Relaxed structures: P42/mnm RuO2(110) on F-43m CuI(110)

4 cells of RuO2(110) on 3 of CuI(110), with [001] along [001]; the film is strained by +0.4% and −3.8% in the plane and +1.7% along its normal. The learned potential PET-MAD placed the film on the substrate, for up to three pairs of terminations. DFT then relaxed up to 6 Å on each side of the interface, with the rest of the substrate held and the rest of the film rigid, and the same atoms of each slab alone.

The interface (27 Cu, 27 I, 64 O and 32 Ru atoms), relaxed in r2SCAN+rVV10:
150
Lattice="0 5.9851 0 -12.6964 0 0 0 0 44.8" pbc="T T F"
I -10.597 1.431 6.758
I -6.365 1.431 6.758
I -2.132 1.431 6.758
Cu -8.482 0.667 7.95
Cu -4.25 0.667 7.95
Cu -0.018 0.667 7.95
Cu -10.559 2.717 8.941
Cu -6.327 2.717 8.941
Cu -2.095 2.717 8.941
I -12.683 4.346 9.073
I -8.451 4.346 9.073
I -4.219 4.346 9.073
Cu -12.69 5.941 11.074
Cu -8.458 5.941 11.074
Cu -4.226 5.941 11.074
I -10.576 1.448 11.196
I -6.344 1.448 11.196
I -2.112 1.448 11.196
Cu -10.58 2.993 13.27
Cu -6.348 2.993 13.27
Cu -2.116 2.993 13.27
I -8.464 4.489 13.27
I -4.232 4.489 13.27
I 0 4.489 13.27
Cu -8.464 0 15.386
Cu -4.232 0 15.386
Cu 0 0 15.386
I -10.58 1.496 15.386
I -6.348 1.496 15.386
I -2.116 1.496 15.386
Cu -10.58 2.993 17.502
Cu -6.348 2.993 17.502
Cu -2.116 2.993 17.502
I -8.464 4.489 17.502
I -4.232 4.489 17.502
I 0 4.489 17.502
I -10.644 1.433 19.528
I -6.251 1.437 19.536
Cu -8.445 0.094 19.639
I -2.102 1.548 19.715
Cu -4.127 5.906 19.689
Cu -0.074 5.911 19.688
I -8.436 4.275 21.457
Cu -10.71 3.01 21.574
Cu -6.178 2.988 21.605
I -4.131 4.508 21.877
I -0.05 4.521 21.879
Cu -2.082 2.852 22.008
Cu -8.414 0.468 22.592
I -10.405 1.554 23.611
I -6.446 1.547 23.659
Cu -12.465 5.911 24.1
Cu -4.352 5.91 24.074
I -2.053 1.42 24.186
O -11.661 5.359 25.735
O -5.084 5.36 25.741
O -11.623 2.344 26.038
O -5.112 2.344 26.036
Ru -11.552 0.804 27.111
O -9.611 0.844 27.105
O -7.118 0.844 27.115
Ru -5.178 0.806 27.114
O -3.237 3.837 27.12
O -0.798 3.836 27.12
Ru -11.558 3.899 27.067
O -9.598 3.852 27.073
O -7.131 3.852 27.081
Ru -5.173 3.898 27.069
O -3.257 0.816 27.208
O -0.778 0.818 27.206
Ru -8.364 2.345 27.23
Ru -2.018 2.317 27.22
Ru -8.365 5.343 27.273
Ru -2.017 5.32 27.319
O -11.514 2.364 28.383
O -5.211 2.365 28.383
O -11.526 5.325 28.445
O -5.2 5.325 28.446
O -8.367 2.348 29.105
O -2.016 2.352 29.112
O -8.366 5.336 29.125
O -2.016 5.327 29.165
Ru -11.534 2.347 30.331
Ru -5.193 2.347 30.332
O -10.284 0.852 30.361
Ru -8.364 0.852 30.388
O -6.444 0.852 30.358
O -3.938 0.855 30.358
Ru -2.015 0.857 30.395
O -0.093 0.855 30.355
O -10.28 3.837 30.373
Ru -8.364 3.838 30.391
O -6.448 3.837 30.37
O -3.933 3.835 30.368
Ru -2.015 3.832 30.399
O -0.097 3.834 30.365
Ru -11.538 5.334 30.367
Ru -5.19 5.334 30.367
O -8.362 2.345 31.646
O -2.014 2.345 31.646
O -8.362 5.338 31.646
O -2.014 5.338 31.646
O -11.541 2.346 32.308
O -5.192 2.346 32.308
O -11.541 5.339 32.308
O -5.192 5.339 32.308
Ru -11.54 0.85 33.562
Ru -5.192 0.85 33.562
O -9.614 0.851 33.582
O -7.119 0.851 33.587
O -3.266 0.851 33.582
O -0.77 0.851 33.587
Ru -8.367 2.347 33.608
Ru -2.019 2.347 33.608
Ru -11.54 3.842 33.562
O -9.614 3.843 33.582
O -7.119 3.844 33.587
Ru -5.192 3.842 33.562
O -3.266 3.843 33.582
O -0.77 3.844 33.587
Ru -8.367 5.339 33.608
Ru -2.019 5.339 33.608
O -11.537 2.345 34.818
O -5.189 2.345 34.818
O -11.537 5.338 34.818
O -5.189 5.338 34.818
O -8.367 2.345 35.557
O -2.018 2.345 35.557
O -8.367 5.337 35.557
O -2.018 5.337 35.557
Ru -11.542 2.344 36.687
Ru -5.194 2.344 36.687
Ru -11.542 5.337 36.687
Ru -5.194 5.337 36.687
O -10.306 0.85 36.849
O -6.429 0.847 36.844
O -3.958 0.85 36.849
O -0.081 0.847 36.844
O -10.306 3.842 36.849
O -6.429 3.84 36.844
O -3.958 3.842 36.849
O -0.081 3.84 36.844
Ru -8.369 0.849 36.879
Ru -2.021 0.849 36.879
Ru -8.369 3.841 36.879
Ru -2.021 3.841 36.879
O -8.37 2.345 38.026
O -2.022 2.345 38.026
O -8.37 5.338 38.026
O -2.022 5.338 38.026

The strained slab of P42/mnm RuO2(110) alone (64 O and 32 Ru atoms), relaxed in r2SCAN+rVV10:
96
Lattice="0 5.9851 0 -12.6964 0 0 0 0 25.6" pbc="T T F"
O -5.168 2.376 6.59
O -11.517 5.369 6.587
O -11.516 2.376 6.842
O -5.168 5.369 6.841
Ru -11.516 0.811 7.872
Ru -5.167 0.947 7.872
O -3.223 0.898 7.949
Ru -5.168 3.805 7.872
Ru -11.515 3.941 7.872
O -9.571 3.89 7.949
O -9.572 0.861 7.952
O -7.111 0.898 7.954
O -0.763 0.861 7.951
O -7.112 3.854 7.951
O -3.223 3.854 7.952
O -0.763 3.89 7.953
Ru -8.355 2.376 8.116
Ru -1.98 2.376 8.116
Ru -8.328 5.368 8.117
Ru -2.007 5.369 8.117
O -11.515 2.376 9.196
O -5.168 5.369 9.195
O -5.167 2.376 9.26
O -11.515 5.369 9.261
O -8.354 2.375 9.967
O -1.984 2.376 9.968
O -8.332 5.369 9.968
O -2.006 5.368 9.968
Ru -11.517 2.376 11.136
Ru -5.169 5.369 11.136
O -10.263 0.884 11.191
Ru -8.343 0.879 11.233
O -6.422 0.876 11.187
O -3.915 0.876 11.187
Ru -1.994 0.879 11.232
O -0.074 0.884 11.184
Ru -5.169 2.376 11.186
O -10.263 3.868 11.188
Ru -8.343 3.872 11.232
O -6.422 3.876 11.184
O -3.915 3.876 11.19
Ru -1.994 3.872 11.233
O -0.074 3.869 11.188
Ru -11.517 5.369 11.187
O -8.342 2.376 12.476
O -1.994 2.376 12.476
O -8.342 5.368 12.476
O -1.994 5.368 12.476
O -11.521 2.377 13.138
O -5.172 2.377 13.138
O -11.521 5.37 13.138
O -5.172 5.37 13.138
Ru -11.52 0.88 14.392
O -9.594 0.881 14.412
O -7.098 0.882 14.417
Ru -5.172 0.88 14.392
O -3.246 0.881 14.412
O -0.75 0.882 14.417
Ru -8.347 2.377 14.438
Ru -1.998 2.377 14.438
Ru -11.52 3.873 14.392
O -9.594 3.874 14.412
O -7.098 3.874 14.417
Ru -5.172 3.873 14.392
O -3.246 3.874 14.412
O -0.75 3.874 14.417
Ru -8.347 5.37 14.438
Ru -1.998 5.37 14.438
O -11.517 2.376 15.648
O -5.169 2.376 15.648
O -11.517 5.368 15.648
O -5.169 5.368 15.648
O -8.346 2.375 16.387
O -1.998 2.375 16.387
O -8.346 5.368 16.387
O -1.998 5.368 16.387
Ru -11.522 2.374 17.517
Ru -5.174 2.374 17.517
Ru -11.522 5.367 17.517
Ru -5.174 5.367 17.517
O -10.286 0.88 17.679
Ru -8.349 0.879 17.708
O -6.409 0.878 17.674
O -3.938 0.88 17.679
Ru -2.001 0.879 17.708
O -0.061 0.878 17.674
O -10.286 3.873 17.679
Ru -8.349 3.872 17.708
O -6.409 3.87 17.674
O -3.938 3.873 17.679
Ru -2.001 3.872 17.708
O -0.061 3.87 17.674
O -8.35 2.376 18.856
O -2.001 2.376 18.856
O -8.35 5.368 18.856
O -2.001 5.368 18.856
